Relaxed structures: Tl2HCl

In Tl2HCl, every Tl atom was replaced by Li, Na, K or Rb. Each began in the structure of Tl2HCl, and the atoms and the lattice relaxed within its symmetry.

Tl2HCl (P4/mbm), unstable to distortion according to a learned potential, relaxed in PBE (VASP):
{"group": "P4/mbm", "cell": {"a": 7.524, "c": 3.644}, "sites": [["Cl", "2a", 0, 0, 0], ["H", "2d", 0, 0.5, 0], ["Tl", "4h", 0.1714, 0.3286, 0.5]]}

K2HCl (P4/mbm), unstable to distortion according to a learned potential, relaxed in PBE (VASP):
{"group": "P4/mbm", "cell": {"a": 7.465, "c": 3.718}, "sites": [["Cl", "2a", 0, 0, 0], ["H", "2d", 0, 0.5, 0], ["K", "4h", 0.1946, 0.3054, 0.5]]}

Rb2HCl (P4/mbm), unstable to distortion according to a learned potential, relaxed in PBE (VASP):
{"group": "P4/mbm", "cell": {"a": 7.823, "c": 3.892}, "sites": [["Cl", "2a", 0, 0, 0], ["H", "2d", 0, 0.5, 0], ["Rb", "4h", 0.1994, 0.3006, 0.5]]}

K2HCl (P4/mbm), held on the lattice of Tl2HCl, relaxed in PBE (VASP):
{"group": "P4/mbm", "cell": {"a": 7.524, "c": 3.644}, "sites": [["Cl", "2a", 0, 0, 0], ["H", "2d", 0, 0.5, 0], ["K", "4h", 0.1941, 0.3059, 0.5]]}
